Relaxed surfaces of BaZnH4 (Pnma)

Miller indices refer to the conventional cell with roughly a = 8.6 Å, b = 5.5 Å, c = 7.1 Å. A slab's termination, or an adsorbate's site, needn't be the most stable one. Unless it was free, the lattice is the bulk crystal's, which may come from another functional.

A (210) slab (16 Ba, 64 H and 16 Zn atoms), relaxed in r2SCAN:
96
Lattice="7.1227 0 0 0 13.7533 0 0 0 29.3751" pbc="T T F"
H 4.73 4.035 7.952
H 5.954 10.912 7.952
H 6.046 6.45 8.457
H 4.638 13.326 8.457
H 1.026 3.408 8.949
Zn 5.005 5.264 8.939
H 2.536 10.284 8.949
Zn 5.679 12.14 8.939
H 3.146 1.658 9.242
H 0.416 8.534 9.242
Ba 5.774 1.911 9.269
Ba 4.91 8.788 9.269
H 3.748 6.119 9.594
H 6.936 12.995 9.594
Zn 2.023 2.58 9.946
Zn 1.538 9.457 9.946
Ba 1.081 5.94 10.047
Ba 2.48 12.817 10.047
H 5.83 4.544 10.23
H 4.854 11.421 10.23
H 1.036 1.463 10.699
H 2.526 8.34 10.699
H 2.539 3.62 11.123
H 1.022 10.497 11.123
H 4.527 0.304 11.339
H 6.157 7.18 11.339
H 5.832 2.504 11.879
H 4.852 9.381 11.879
H 2.33 6.4 12.419
H 1.231 13.276 12.419
Zn 4.893 1.319 12.55
Ba 4.641 4.831 12.56
H 0.222 4.865 12.592
Zn 5.791 8.196 12.55
H 3.339 11.742 12.592
Ba 6.043 11.707 12.56
Ba 1.082 2.111 13.357
H 3.758 2.081 13.418
Ba 2.479 8.987 13.357
H 6.926 8.958 13.418
Zn 1.359 5.604 13.493
Zn 2.202 12.481 13.493
H 5.888 0.521 13.586
H 4.796 7.397 13.586
H 2.326 4.424 14.115
H 1.236 11.301 14.115
H 6.138 3.25 14.685
H 0.985 6.621 14.69
H 4.546 10.127 14.685
H 2.576 13.498 14.69
H 4.797 5.447 15.261
H 5.887 12.324 15.261
H 2.326 2.474 15.789
H 1.235 9.35 15.789
Zn 5.763 4.267 15.882
Zn 4.921 11.144 15.882
H 0.197 0.913 15.957
Ba 4.643 0.884 16.018
H 3.364 7.79 15.957
Ba 6.041 7.76 16.018
Zn 1.332 1.675 16.825
Ba 2.482 5.041 16.815
H 6.9 5.006 16.783
Zn 2.229 8.552 16.825
Ba 1.08 11.917 16.815
H 3.784 11.883 16.783
H 4.793 3.471 16.957
H 5.891 10.348 16.957
H 2.27 0.491 17.496
H 1.291 7.367 17.496
H 0.966 2.691 18.036
H 2.596 9.567 18.036
H 4.584 6.251 18.252
H 6.1 13.127 18.252
H 4.597 1.532 18.676
H 6.087 8.408 18.676
H 1.292 5.327 19.145
H 2.269 12.204 19.145
Ba 6.041 3.931 19.328
Ba 4.643 10.807 19.328
Zn 5.585 0.414 19.429
Zn 5.099 7.291 19.429
H 3.375 3.753 19.781
H 0.186 10.629 19.781
Ba 2.213 1.083 20.106
H 6.707 1.337 20.134
Ba 1.349 7.96 20.106
H 3.977 8.213 20.134
Zn 2.118 4.608 20.436
H 6.097 6.463 20.427
Zn 1.444 11.484 20.436
H 4.587 13.34 20.427
H 1.077 3.422 20.918
H 2.484 10.298 20.918
H 2.393 5.836 21.423
H 1.168 12.713 21.423

A (110) slab (12 Ba, 48 H and 12 Zn atoms), relaxed in r2SCAN:
72
Lattice="7.1227 0 0 0 10.4024 0 0 0 30.8102" pbc="T T F"
H 6.119 0.482 7.95
H 4.647 8.557 8.345
Zn 5.01 10.066 8.799
H 3.763 0.545 9.434
H 1.075 8.256 9.377
Ba 1.056 0.518 9.566
H 4.724 4.521 10.124
Ba 5.807 7.047 10.171
H 5.938 9.736 10.239
H 3.196 6.777 10.306
H 6.298 2.228 10.467
Zn 2.05 7.863 10.624
Zn 5.789 3.654 11.025
H 2.485 9.253 11.39
H 2.279 2.007 11.528
H 6.984 4.706 11.451
H 1.058 7.058 11.697
Ba 2.536 4.715 11.912
Ba 4.674 0.534 12.17
H 0.266 0.5 12.312
H 4.891 3.304 12.396
H 5.851 8.479 12.435
H 4.604 6.203 12.677
Zn 1.375 1.556 12.857
Zn 4.926 7.593 13.465
H 0.998 2.924 13.649
H 2.381 0.687 13.834
Ba 1.096 8.632 13.944
H 1.242 5.866 13.963
H 3.756 8.547 14.03
H 4.795 1.997 14.61
Ba 6.045 4.422 14.578
H 3.338 4.468 14.617
H 5.917 7.178 14.711
H 6.158 10.127 14.773
Zn 2.196 5.459 15.249
Zn 5.757 1.066 15.561
H 2.597 6.801 16.037
H 2.356 9.749 16.1
Ba 2.484 2.104 16.232
H 6.899 2.057 16.193
H 1.234 4.528 16.2
H 4.804 0.659 16.847
H 0.195 8.381 16.78
Ba 4.657 8.295 16.866
H 5.942 5.838 16.976
H 4.559 3.602 17.161
Zn 1.365 9.335 17.345
Zn 4.936 4.969 17.953
H 1.043 0.322 18.133
H 1.329 3.221 18.414
H 2.29 8.449 18.375
H 3.827 6.026 18.498
Ba 1.112 5.992 18.64
Ba 6.097 1.811 18.898
H 4.62 9.87 19.113
H 5.84 4.519 19.282
H 3.422 1.82 19.359
H 6.046 7.675 19.421
Zn 2.228 2.871 19.785
Zn 5.612 9.065 20.186
H 2.736 4.297 20.343
H 6.757 10.151 20.504
H 2.377 7.192 20.571
Ba 2.246 9.881 20.639
H 1.162 2.004 20.686
Ba 4.618 6.008 21.244
H 0.202 5.98 21.376
H 4.636 8.671 21.433
Zn 1.449 6.862 22.011
H 1.086 8.371 22.465
H 2.558 6.043 22.861
